Relaxed structures: LaSi on AlGaAs2(110)

The contact is strained to fit the semiconductor's face, in one or more orientations, and the learned potential PET-MAD chose the terminations. DFT then relaxed each cell, with the semiconductor's middle held.

A periodic cell with two interfaces (Al12As28Ga12La17Si12), relaxed in r2SCAN:
81
Lattice="4.0147 5.6667 0 -4.0147 5.6667 0 -0.3761 -3.9319 42.5864" pbc="T T T"
Al -2.007 2.833 0
Al 2.007 2.833 0
As 0 4.245 0
As 0 9.911 0
Ga 0 0 2.007
Ga 0 5.667 2.007
As -2.007 7.089 2.007
As 2.007 7.089 2.007
Al -2.007 2.833 4.015
Al 2.007 2.833 4.015
As 0 4.245 4.015
As 0 9.911 4.015
Ga 0 0 6.022
Ga 0 5.667 6.022
As -2.007 7.089 6.022
As 2.007 7.089 6.022
Al -2.009 2.85 8.006
Al 2.006 2.85 8.006
As -0.002 4.261 8.045
As -0.002 9.928 8.046
As -2.009 7.064 9.965
As 2.006 7.065 9.965
Ga 0 -0.007 10.092
Ga 0 5.66 10.092
Al -2.011 2.857 11.884
Al 2.002 2.857 11.884
As -0.01 4.327 12.146
As -0.01 9.993 12.146
As -1.939 1.739 14.042
As -1.943 7.405 14.041
La -2.072 4.609 14.684
La 1.943 4.609 14.683
La 0.017 1.862 16.236
La 0.017 7.528 16.232
Si -0.024 -0.905 17.352
Si -0.023 4.76 17.353
Si -2.022 3.458 17.929
Si 1.998 3.456 17.93
La -2.022 6.289 19.28
La 1.982 6.29 19.279
La -0.017 3.489 20.449
La -0.019 9.154 20.448
Si -0.02 0.606 21.768
Si -0.018 6.275 21.778
Si -2.026 2.001 22.287
Si 1.988 2.001 22.286
La -2.026 4.788 23.624
La 1.988 4.787 23.622
La -0.014 1.968 24.782
La -0.023 7.632 24.789
Si -0.014 -0.905 26.14
Si -0.023 4.819 26.142
Si -2.015 3.47 26.735
Si 1.962 3.467 26.73
La -1.95 0.702 27.793
La 1.936 0.7 27.797
La -0.039 3.58 29.338
La -0.024 -2.003 29.362
As -0.016 6.471 29.809
As -0.118 0.779 30.3
Ga -2.336 0.31 31.504
La 2.41 0.865 32.173
As -2.569 3.52 32.248
As 1.477 3.617 32.179
Ga -0.693 2.055 32.54
As -0.312 0.425 34.469
Al -2.352 4.491 34.543
Al 1.682 4.579 34.503
As -0.322 5.919 34.678
Ga -0.376 1.735 36.564
As -2.383 3.157 36.564
As 1.631 3.157 36.564
Ga -0.376 7.402 36.564
As -0.376 0.313 38.572
Al -2.384 4.568 38.572
Al 1.631 4.568 38.572
As -0.376 5.979 38.572
Ga -0.376 1.735 40.579
As -2.383 3.157 40.579
As 1.631 3.157 40.579
Ga -0.376 7.402 40.579

A periodic cell with two interfaces (Al12As28Ga12La14Si10), relaxed in r2SCAN:
76
Lattice="0 5.6667 0 -8.0294 0 0 1.9054 2.9208 40.4368" pbc="T T T"
Al -6.022 2.833 0
Al -2.007 2.833 0
As -4.015 4.245 0
As 0 4.245 0
As -6.022 1.422 2.007
As -2.007 1.422 2.007
Ga -4.015 5.667 2.007
Ga 0 5.667 2.007
Al -6.022 2.833 4.015
Al -2.007 2.833 4.015
As -4.015 4.245 4.015
As 0 4.245 4.015
As -6.022 1.422 6.022
As -2.007 1.422 6.022
Ga -4.015 5.667 6.022
Ga 0 5.667 6.022
Al -6.03 2.799 8.047
Al -2.013 2.846 7.992
As -4.025 4.218 8.004
As 0.006 4.232 8.048
As -1.977 1.536 10.006
Ga -4.035 5.554 10.019
Ga -0.022 5.715 10.034
As -5.96 1.434 10.06
La -7.446 2.757 12.255
As -4.634 4.474 12.309
As -0.65 5.462 12.529
La -3.436 1.569 12.572
La -2.497 4.211 14.603
La -6.487 5.62 14.658
Si -5.306 2.686 14.934
Si -1.249 1.469 14.974
La -3.559 1.232 16.91
La 0.426 2.911 16.941
Si -4.78 4.12 16.919
Si -0.765 5.704 16.994
Si -5.278 2.67 18.797
Si -1.236 1.434 18.955
La -2.547 4.231 19.295
La -6.478 5.604 19.269
La 0.543 2.963 21.121
La -3.555 1.544 21.156
Si -0.75 5.728 21.496
Si -4.723 4.497 21.717
Si -1.262 1.676 23.166
Si -5.295 2.823 23.291
La -2.445 4.403 23.727
La -6.516 5.778 23.729
La -3.337 7.363 25.755
La 0.71 2.823 26.026
As -0.636 5.408 25.976
As -4.619 4.651 26.1
Al -4.162 5.672 28.397
Al -0.147 5.851 28.391
As -6.077 7.202 28.393
As -2.123 7.286 28.435
Ga -6.142 2.911 30.402
As -4.142 4.336 30.428
As -0.12 4.335 30.353
Ga -2.145 2.936 30.459
Al -0.109 5.743 32.386
Al -4.135 5.775 32.416
As -6.144 7.173 32.416
As -2.113 7.161 32.431
Ga -6.124 2.921 34.415
Ga -2.109 2.921 34.415
As -4.117 4.343 34.415
As -0.102 4.343 34.415
Al -4.117 5.754 36.422
Al -0.102 5.754 36.422
As -6.124 7.165 36.422
As -2.109 7.165 36.422
Ga -6.124 2.921 38.429
Ga -2.109 2.921 38.429
As -4.117 4.343 38.429
As -0.102 4.343 38.429
